Relaxed structures: Zr2NiGe2

In Zr2NiGe2, one Ni atom in 6 was replaced by Co or Pd. All runs used one cell of 30 atoms, in which the atoms and the lattice relaxed.

Zr2NiGe2 (C2/m), relaxed in PBEsol:
{"group": "C2/m", "cell": {"a": 9.833, "b": 3.93, "c": 9.615, "beta": 117.42}, "sites": [["Ge", "4i", 0.0277, 0.5, 0.3812], ["Ge", "4i", 0.1516, 0.5, 0.0621], ["Ni", "4i", 0.2158, 0.5, 0.843], ["Zr", "4i", 0.0022, 0, 0.1733], ["Zr", "4i", 0.1861, 0, 0.6057]]}

Zr2NiGe2 (C2/m), relaxed in HISS:
{"group": "C2/m", "cell": {"a": 9.83, "b": 3.955, "c": 9.625, "beta": 117.74}, "sites": [["Ge", "4i", 0.0234, 0.5, 0.379], ["Ge", "4i", 0.1496, 0.5, 0.0633], ["Ni", "4i", 0.2191, 0.5, 0.8484], ["Zr", "4i", 0.0003, 0, 0.827], ["Zr", "4i", 0.1861, 0, 0.6028]]}

Zr2NiGe2 (C2/m), relaxed in HSE06:
{"group": "C2/m", "cell": {"a": 9.859, "b": 3.966, "c": 9.662, "beta": 117.69}, "sites": [["Ge", "4i", 0.0251, 0.5, 0.3794], ["Ge", "4i", 0.1506, 0.5, 0.0627], ["Ni", "4i", 0.2182, 0.5, 0.8466], ["Zr", "4i", 0.0009, 0, 0.1732], ["Zr", "4i", 0.1854, 0, 0.6035]]}

Co substituting for Ni in Zr2NiGe2 (C2/m), 1 in 6, relaxed in r2SCAN:
30
Lattice="4.9409 -5.9387 -0.0268 -4.9409 -5.9387 0.0268 4.4391 0 -8.6304" pbc="T T T"
Ge 5.688 -9.89 -8.112
Ge 5.663 -5.939 -8.101
Ge 5.688 -1.987 -8.112
Ni 6.546 -7.911 -7.288
Ni 6.546 -3.967 -7.288
Co 1.562 -5.939 -7.249
Zr 3.68 -7.912 -7.134
Zr -1.211 -5.939 -7.106
Zr 3.68 -3.965 -7.134
Ge 3.017 -9.899 -5.351
Ge 3.014 -5.939 -5.356
Ge 3.017 -1.978 -5.351
Zr 0.859 -7.888 -5.228
Zr 5.791 -5.939 -5.237
Zr 0.859 -3.989 -5.228
Zr 3.588 -7.919 -3.419
Zr -1.357 -5.939 -3.385
Zr 3.588 -3.958 -3.419
Ge 1.421 -9.888 -3.285
Ge 1.423 -5.939 -3.269
Ge 1.421 -1.989 -3.285
Zr 0.742 -7.916 -1.487
Zr 5.694 -5.939 -1.529
Zr 0.742 -3.961 -1.487
Ni -2.1 -7.925 -1.352
Ni 2.837 -5.939 -1.356
Ni -2.1 -3.952 -1.352
Ge -1.225 -9.898 -0.525
Ge -1.26 -5.939 -0.51
Ge -1.225 -1.98 -0.525

Co substituting for Ni in Zr2NiGe2 (C2/m), 1 in 6, relaxed in PBEsol:
30
Lattice="4.9069 -5.9024 -0.0199 -4.9069 -5.9024 0.0199 4.3968 0 -8.5551" pbc="T T T"
Ge 5.634 -9.831 -8.04
Ge 5.611 -5.902 -8.03
Ge 5.634 -1.974 -8.04
Ni 6.493 -7.863 -7.216
Co 1.551 -5.902 -7.191
Ni 6.493 -3.942 -7.216
Zr 3.649 -7.864 -7.069
Zr 3.649 -3.941 -7.069
Zr -1.214 -5.902 -7.047
Ge 2.995 -9.838 -5.298
Ge 2.99 -5.902 -5.305
Ge 2.995 -1.967 -5.298
Zr 0.848 -7.839 -5.186
Zr 5.746 -5.902 -5.189
Zr 0.848 -3.966 -5.186
Zr 3.555 -7.871 -3.384
Zr -1.354 -5.902 -3.359
Zr 3.555 -3.933 -3.384
Ge 1.399 -9.828 -3.261
Ge 1.399 -1.977 -3.261
Ge 1.404 -5.902 -3.246
Zr 0.732 -7.867 -1.476
Zr 5.648 -5.902 -1.51
Zr 0.732 -3.937 -1.476
Ni -2.089 -7.876 -1.349
Ni 2.815 -5.902 -1.346
Ni -2.089 -3.929 -1.349
Ge -1.215 -9.836 -0.52
Ge -1.247 -5.902 -0.508
Ge -1.215 -1.968 -0.52

Co substituting for Ni in Zr2NiGe2 (C2/m), 1 in 6, relaxed in HSE06:
30
Lattice="4.9231 -5.9394 -0.0309 -4.9231 -5.9394 0.0309 4.4304 0 -8.5974" pbc="T T T"
Ge 5.661 -9.892 -8.082
Ge 5.632 -5.939 -8.068
Ge 5.661 -1.987 -8.082
Ni 6.526 -7.911 -7.287
Ni 6.526 -3.967 -7.287
Co 1.545 -5.939 -7.227
Zr 3.66 -7.914 -7.104
Zr -1.195 -5.939 -7.076
Zr 3.66 -3.965 -7.104
Ge 2.997 -9.904 -5.34
Ge 2.998 -5.939 -5.344
Ge 2.997 -1.975 -5.34
Zr 0.852 -7.883 -5.193
Zr 5.769 -5.939 -5.202
Zr 0.852 -3.996 -5.193
Zr 3.587 -7.921 -3.424
Zr -1.343 -5.939 -3.38
Zr 3.587 -3.957 -3.424
Ge 1.433 -9.886 -3.265
Ge 1.433 -1.993 -3.265
Ge 1.434 -5.939 -3.25
Zr 0.751 -7.916 -1.483
Zr 5.688 -5.939 -1.536
Zr 0.751 -3.963 -1.483
Ni -2.089 -7.928 -1.321
Ni 2.83 -5.939 -1.327
Ni -2.089 -3.951 -1.321
Ge -1.204 -9.899 -0.525
Ge -1.247 -5.939 -0.504
Ge -1.204 -1.98 -0.525

Pd substituting for Ni in Zr2NiGe2 (C2/m), 1 in 6, relaxed in r2SCAN:
30
Lattice="4.9777 -5.9624 -0.0183 -4.9777 -5.9624 0.0183 4.4571 0 -8.6338" pbc="T T T"
Ge 5.632 -9.855 -8.136
Ge 5.687 -5.962 -8.097
Ge 5.632 -2.07 -8.136
Ni 6.595 -7.936 -7.284
Pd 1.587 -5.962 -7.286
Ni 6.595 -3.989 -7.284
Zr 8.627 -5.962 -7.161
Zr 3.723 -7.958 -7.127
Zr 3.723 -3.967 -7.127
Ge 3.031 -9.935 -5.345
Ge 3.089 -5.962 -5.294
Ge 3.031 -1.99 -5.345
Zr 0.841 -7.976 -5.205
Zr 5.839 -5.962 -5.235
Zr 0.841 -3.949 -5.205
Zr 3.62 -7.968 -3.406
Zr -1.352 -5.962 -3.405
Zr 3.62 -3.956 -3.406
Ge 1.436 -9.947 -3.275
Ge 1.45 -5.962 -3.298
Ge 1.436 -1.977 -3.275
Zr 0.75 -7.936 -1.517
Zr 5.723 -5.962 -1.509
Zr 0.75 -3.988 -1.517
Ni 2.854 -5.962 -1.35
Ni -2.141 -7.94 -1.326
Ni -2.141 -3.985 -1.326
Ge -1.166 -5.962 -0.59
Ge -1.25 -9.926 -0.538
Ge -1.25 -1.999 -0.538

Pd substituting for Ni in Zr2NiGe2 (C2/m), 1 in 6, relaxed in PBEsol:
30
Lattice="4.9421 -5.9251 -0.0104 -4.9421 -5.9251 0.0104 4.4118 0 -8.5559" pbc="T T T"
Ge 5.578 -9.794 -8.06
Ge 5.578 -2.056 -8.06
Ge 5.633 -5.925 -8.022
Ni 6.538 -7.887 -7.208
Pd 1.569 -5.925 -7.225
Ni 6.538 -3.963 -7.208
Zr 3.687 -7.909 -7.06
Zr 8.559 -5.925 -7.087
Zr 3.687 -3.941 -7.06
Ge 3.007 -9.873 -5.29
Ge 3.007 -1.977 -5.29
Zr 0.83 -7.924 -5.164
Ge 3.064 -5.925 -5.244
Zr 5.791 -5.925 -5.183
Zr 0.83 -3.926 -5.164
Zr 3.586 -7.918 -3.37
Zr -1.35 -5.925 -3.378
Zr 3.586 -3.932 -3.37
Ge 1.415 -9.885 -3.251
Ge 1.427 -5.925 -3.274
Ge 1.415 -1.965 -3.251
Zr 0.74 -7.888 -1.505
Zr 5.677 -5.925 -1.488
Zr 0.74 -3.962 -1.505
Ni -2.129 -7.89 -1.323
Ni 2.827 -5.925 -1.342
Ni -2.129 -3.96 -1.323
Ge -1.155 -5.925 -0.586
Ge -1.242 -9.865 -0.535
Ge -1.242 -1.985 -0.535

Pd substituting for Ni in Zr2NiGe2 (C2/m), 1 in 6, relaxed in HISS:
30
Lattice="4.9442 -5.9579 -0.0241 -4.9442 -5.9579 0.0241 4.4374 0 -8.5558" pbc="T T T"
Ge 5.582 -9.847 -8.052
Ge 5.582 -2.069 -8.052
Ge 5.628 -5.958 -8.013
Ni 6.558 -7.928 -7.265
Ni 6.558 -3.988 -7.265
Pd 1.576 -5.958 -7.247
Zr 3.685 -7.952 -7.063
Zr 8.562 -5.958 -7.103
Zr 3.685 -3.964 -7.063
Ge 2.989 -9.928 -5.31
Ge 3.052 -5.958 -5.254
Ge 2.989 -1.988 -5.31
Zr 5.792 -5.958 -5.17
Zr 0.833 -7.961 -5.135
Zr 0.833 -3.955 -5.135
Zr 3.611 -7.965 -3.4
Zr -1.326 -5.958 -3.394
Zr 3.611 -3.951 -3.4
Ge 1.457 -9.938 -3.235
Ge 1.47 -5.958 -3.25
Ge 1.457 -1.978 -3.235
Zr 0.768 -7.934 -1.499
Zr 5.703 -5.958 -1.507
Zr 0.768 -3.982 -1.499
Ni -2.123 -7.934 -1.272
Ni 2.839 -5.958 -1.299
Ni -2.123 -3.982 -1.272
Ge -1.133 -5.958 -0.595
Ge -1.215 -9.918 -0.543
Ge -1.215 -1.998 -0.543

Pd substituting for Ni in Zr2NiGe2 (C2/m), 1 in 6, relaxed in HSE06:
30
Lattice="4.9555 -5.9752 -0.0246 -4.9555 -5.9752 0.0246 4.4482 0 -8.5939" pbc="T T T"
Ge 5.61 -9.877 -8.095
Ge 5.656 -5.975 -8.057
Ge 5.61 -2.074 -8.095
Ni 6.572 -7.951 -7.28
Pd 1.579 -5.975 -7.264
Ni 6.572 -3.999 -7.28
Zr 3.703 -7.975 -7.094
Zr 8.591 -5.975 -7.134
Zr 3.703 -3.976 -7.094
Ge 3.012 -9.957 -5.331
Ge 3.073 -5.975 -5.277
Ge 3.012 -1.994 -5.331
Zr 0.845 -7.986 -5.163
Zr 5.817 -5.975 -5.199
Zr 0.845 -3.964 -5.163
Zr 3.609 -7.987 -3.41
Zr -1.34 -5.975 -3.402
Zr 3.609 -3.964 -3.41
Ge 1.444 -9.967 -3.252
Ge 1.458 -5.975 -3.268
Ge 1.444 -1.983 -3.252
Zr 0.759 -7.956 -1.507
Zr 5.708 -5.975 -1.513
Zr 0.759 -3.995 -1.507
Ni -2.125 -7.958 -1.296
Ni 2.846 -5.975 -1.322
Ni -2.125 -3.992 -1.296
Ge -1.151 -5.975 -0.589
Ge -1.231 -9.948 -0.539
Ge -1.231 -2.003 -0.539
